Relaxed structures from a DFT study of interstitial H in amorphous In-Ga-Zn oxide (In:Ga:Zn = 2:2:1)

They can include metastable forms and reference structures, such as a clean host or a free molecule. Learned potentials proposed many of the starting structures, and made any amorphous part.

A periodic cell (Ga28HIn28O98Zn14, charge -1), relaxed in r2SCAN:
169
Lattice="13.0333 0 0 0 13.0333 0 0 0 13.0333" pbc="T T T"
O 0.611 0.324 0.109
Zn 0.547 2.32 0.183
In 7.568 2.676 0.166
O 1.768 6.299 0.227
O 11.596 2.593 0.251
O 8.056 11.363 0.262
In 11.716 12.439 0.436
Ga 4.599 0.143 0.512
O 10.429 5.523 0.458
O 5.404 9.781 0.559
O 2.106 3.418 0.69
O 6.487 0.898 0.797
Zn 3.398 10.305 0.758
Zn 12.823 9.409 1.172
In 8.509 5.805 1.436
Ga 6.79 10.827 1.481
O 3.334 1.126 1.578
Ga 3.062 6.269 1.557
O 11.911 7.702 1.649
In 5.69 8.02 1.742
O 4.159 4.795 1.776
O 12.9 11.194 1.815
O 3.642 7.946 1.881
O 10.609 0.423 1.954
Ga 11.399 2.148 2.024
Ga 3.371 2.996 2.02
O 7.492 3.931 1.967
O 5.367 11.98 1.99
In 1.452 0.177 2.089
O 7.431 9.205 2.234
O 2.648 11.275 2.344
O 0.194 1.958 2.373
O 6.587 6.324 2.467
Ga 5.812 4.588 2.679
O 12.651 5.068 2.828
O 1.037 8.868 2.848
In 6.28 0.685 2.938
O 5.207 2.604 2.852
O 10.307 3.299 2.931
Ga 0.201 6.918 2.94
O 1.968 6.285 3.073
O 9.651 6.305 3.068
O 8.055 11.627 3.08
Ga 1.081 10.697 3.329
Ga 9.397 12.9 3.271
Ga 10.924 4.989 3.362
Zn 10.664 7.917 3.363
O 8.175 1.214 3.543
Zn 8.456 3.072 3.462
O 2.625 3.289 3.744
Zn 2.838 8.41 3.676
O 4.835 9.339 3.729
Zn 0.522 3.48 3.846
Ga 8.263 9.902 3.754
O 10.071 9.631 3.862
In 4.147 11.303 3.864
O 0.787 12.469 3.978
O 12.257 7.454 4.446
O 5.175 4.696 4.495
Zn 4.362 2.71 4.642
O 5.31 12.84 4.597
In 2.873 5.27 4.677
O 10.523 12.609 4.738
O 2.321 10.357 4.85
Zn 12.458 0.392 4.876
O 12.5 2.316 5.008
O 7.962 3.931 5.135
O 10.849 5.021 5.224
O 3.45 7.267 5.237
In 5.641 8.146 5.172
Zn 11.014 10.668 5.167
O 7.39 9.444 5.3
O 0.794 4.913 5.481
Ga 6.506 4.864 5.795
O 6.737 6.663 6.034
Ga 9.477 4.261 6.11
In 12.321 6.278 6.116
O 4.947 2.105 6.29
O 12.639 10.233 6.252
Ga 1.446 10.572 6.49
In 5.887 0.291 6.615
O 3.123 4.495 6.577
In 9.798 0.01 6.816
Ga 12.058 2.444 6.76
O 11.896 0.557 6.933
O 7.853 0.702 6.93
O 9.839 10.892 6.871
O 4.257 12.048 7.104
O 10.314 2.96 7.165
O 10.124 8.248 7.206
O 5.076 8.454 7.158
In 8.295 9.394 7.171
Ga 1.395 4.63 7.284
In 2.943 7.588 7.282
O 8.822 5.238 7.507
O 1.372 12.15 7.458
O 5.936 4.637 7.568
O 1.074 6.537 7.631
O 2.499 9.575 7.664
In 4.031 3.143 7.82
O 0.131 3.34 7.924
In 11.404 9.785 7.922
O 11.495 5.968 8.03
In 4.673 10.252 8.051
Ga 2.905 12.922 8.076
In 6.114 6.799 8.156
Ga 9.661 6.752 8.195
O 2.593 1.658 8.265
O 6.845 10.478 8.289
Zn 12.792 12.672 8.415
O 7.946 7.743 8.648
O 9.634 0.492 8.829
O 4.077 6.633 8.79
O 6.057 0.543 8.851
Ga 7.87 1.073 8.986
In 9.795 3.961 9.011
O 2.251 4.329 9.027
O 7.953 2.963 9.158
Ga 6.537 4.055 9.25
O 11.708 11.339 9.332
In 12.784 6.695 9.546
O 12.216 8.662 9.466
O 4.994 3.181 9.63
In 1.175 2.627 9.699
O 3.435 12.303 9.786
Ga 3.022 5.729 9.928
O 9.711 5.949 9.925
O 4.406 9.508 9.947
O 0.141 0.783 10.02
Ga 7.29 10.408 10.066
O 6.509 5.687 10.194
Zn 10.143 12.29 10.18
Ga 5.148 12.866 10.275
O 9.085 10.662 10.367
O 1.694 6.93 10.467
Zn 2.788 10.255 10.524
H 12.372 0.809 10.585
O 10.513 3.072 10.714
In 8.346 7.084 10.948
O 1.181 11.102 10.877
O 8.133 0.871 10.951
In 12.446 10.082 10.963
O 6.222 11.568 11.025
O 7.199 8.877 11.205
O 2.397 1.883 11.262
In 4.237 2.809 11.501
O 0.455 3.786 11.506
O 3.44 4.837 11.493
O 12.157 6.216 11.53
In 1.974 12.906 11.521
Ga 9.646 1.741 11.74
In 5.127 8.809 11.742
O 10.797 0.28 11.75
O 5.002 0.891 11.784
In 11.437 4.321 12.101
Ga 5.975 5.519 12.074
Ga 1.656 7.781 12.122
Zn 7.272 12.803 12.244
O 9.806 8.038 12.297
O 2.962 9.067 12.254
In 9.227 9.986 12.35
Ga 1.819 4.65 12.399
O 0.056 8.619 12.425
O 5.859 3.731 12.475
O 7.7 5.962 12.596
O 11.217 10.614 12.596
O 5.097 6.973 12.727
O 3.433 11.971 12.742
Ga 11.31 7.124 12.948

A periodic cell (Ga28HIn28O98Zn14, charge -1), relaxed in HSE06:
169
Lattice="13.0333 0 0 0 13.0333 0 0 0 13.0333" pbc="T T T"
O 0.612 0.336 0.127
Zn 0.53 2.337 0.217
In 7.553 2.65 0.16
O 1.804 6.295 0.216
O 11.592 2.622 0.26
O 8.047 11.314 0.266
O 10.427 5.512 0.43
In 11.727 12.435 0.438
Ga 4.604 0.16 0.507
O 5.411 9.749 0.552
O 2.084 3.434 0.708
O 6.476 0.879 0.791
Zn 3.438 10.338 0.762
Zn 12.868 9.384 1.176
In 8.523 5.739 1.418
Ga 6.777 10.8 1.49
O 3.322 1.131 1.567
Ga 3.058 6.23 1.576
O 11.93 7.684 1.636
In 5.732 7.944 1.654
O 4.165 4.761 1.76
O 12.898 11.176 1.802
O 3.722 7.859 1.935
O 10.613 0.412 1.951
Ga 11.382 2.145 2.018
Ga 3.361 2.991 2.022
O 7.495 3.885 1.962
O 5.367 11.968 1.986
In 1.448 0.193 2.094
O 7.372 9.187 2.278
O 2.651 11.299 2.346
O 0.173 1.955 2.381
O 6.615 6.269 2.403
Ga 5.816 4.556 2.661
O 12.64 5.057 2.844
O 1.065 8.872 2.849
In 6.268 0.667 2.935
O 5.202 2.576 2.854
Ga 0.198 6.897 2.941
O 10.305 3.285 2.951
O 9.66 6.284 3.034
O 1.956 6.265 3.074
O 8.072 11.599 3.069
Ga 1.084 10.71 3.316
Ga 9.395 12.884 3.265
Ga 10.918 4.975 3.378
Zn 10.666 7.896 3.358
O 8.16 1.186 3.521
Zn 8.452 3.044 3.479
O 2.625 3.299 3.743
Zn 2.86 8.409 3.674
O 4.761 9.375 3.803
Ga 8.25 9.887 3.766
Zn 0.519 3.472 3.854
O 10.05 9.595 3.883
In 4.115 11.325 3.889
O 0.758 12.485 3.946
O 12.263 7.443 4.442
O 5.185 4.684 4.473
Zn 4.362 2.718 4.643
O 5.302 12.837 4.598
In 2.859 5.272 4.69
O 10.51 12.6 4.739
Zn 12.437 0.404 4.869
O 2.283 10.416 4.855
O 12.502 2.323 5.032
O 7.974 3.941 5.139
O 10.841 5.042 5.233
In 5.625 8.185 5.183
Zn 10.987 10.653 5.179
O 3.429 7.25 5.254
O 7.382 9.455 5.319
O 0.795 4.924 5.494
Ga 6.509 4.882 5.768
O 6.707 6.679 5.999
Ga 9.481 4.274 6.123
In 12.331 6.277 6.113
O 4.938 2.089 6.29
O 12.622 10.235 6.275
Ga 1.428 10.577 6.498
In 5.882 0.29 6.617
O 3.111 4.45 6.56
Ga 12.053 2.446 6.78
In 9.784 13.025 6.82
O 11.869 0.565 6.939
O 7.845 0.677 6.921
O 9.829 10.895 6.882
O 4.268 12.047 7.134
O 10.328 3.002 7.193
O 10.104 8.289 7.248
O 5.07 8.457 7.164
In 8.282 9.406 7.183
Ga 1.398 4.629 7.29
In 2.938 7.591 7.284
O 5.947 4.658 7.541
O 8.828 5.253 7.512
O 1.37 12.145 7.481
O 1.093 6.53 7.641
O 2.505 9.571 7.636
In 4.013 3.116 7.805
O 0.14 3.34 7.928
In 11.399 9.801 7.94
O 11.509 6.038 8.021
In 6.109 6.799 8.132
In 4.667 10.244 8.057
Ga 2.904 12.912 8.093
Ga 9.657 6.769 8.192
O 2.589 1.647 8.273
O 6.837 10.469 8.3
Zn 12.785 12.69 8.419
O 7.924 7.738 8.627
O 9.617 0.477 8.822
O 4.076 6.636 8.78
O 6.063 0.541 8.855
Ga 7.867 1.069 8.989
In 9.761 3.974 9.026
O 2.259 4.323 9.02
O 7.941 2.961 9.144
Ga 6.531 4.059 9.212
O 11.713 11.346 9.341
In 12.79 6.731 9.546
O 12.253 8.695 9.467
O 4.991 3.186 9.592
In 1.181 2.637 9.701
O 3.44 12.324 9.804
Ga 3.019 5.728 9.914
O 9.702 5.967 9.913
O 0.132 0.814 10.016
O 4.404 9.539 9.958
Ga 7.285 10.411 10.072
O 6.518 5.673 10.174
Zn 10.153 12.302 10.189
Ga 5.157 12.875 10.281
O 9.072 10.68 10.38
O 1.696 6.921 10.472
H 12.375 0.836 10.588
Zn 2.822 10.32 10.598
O 10.481 3.099 10.726
In 8.352 7.093 10.947
O 1.192 11.148 10.914
O 8.14 0.867 10.953
In 12.484 10.102 10.964
O 6.226 11.577 11.028
O 7.192 8.864 11.178
O 2.404 1.906 11.259
In 4.253 2.818 11.461
O 0.457 3.801 11.501
O 3.439 4.826 11.473
O 12.144 6.231 11.517
In 1.98 12.946 11.545
Ga 9.641 1.747 11.747
In 5.133 8.805 11.723
O 10.8 0.298 11.768
O 4.991 0.91 11.778
Ga 6.012 5.506 12.042
In 11.45 4.326 12.086
Ga 1.679 7.779 12.121
Zn 7.3 12.777 12.248
O 9.805 8.05 12.3
O 2.986 9.064 12.273
In 9.258 9.998 12.337
O 5.871 3.726 12.448
Ga 1.832 4.641 12.393
O 0.096 8.64 12.415
O 7.721 5.964 12.582
O 11.228 10.638 12.561
O 5.14 6.97 12.683
O 3.444 11.988 12.731
Ga 11.295 7.114 12.945
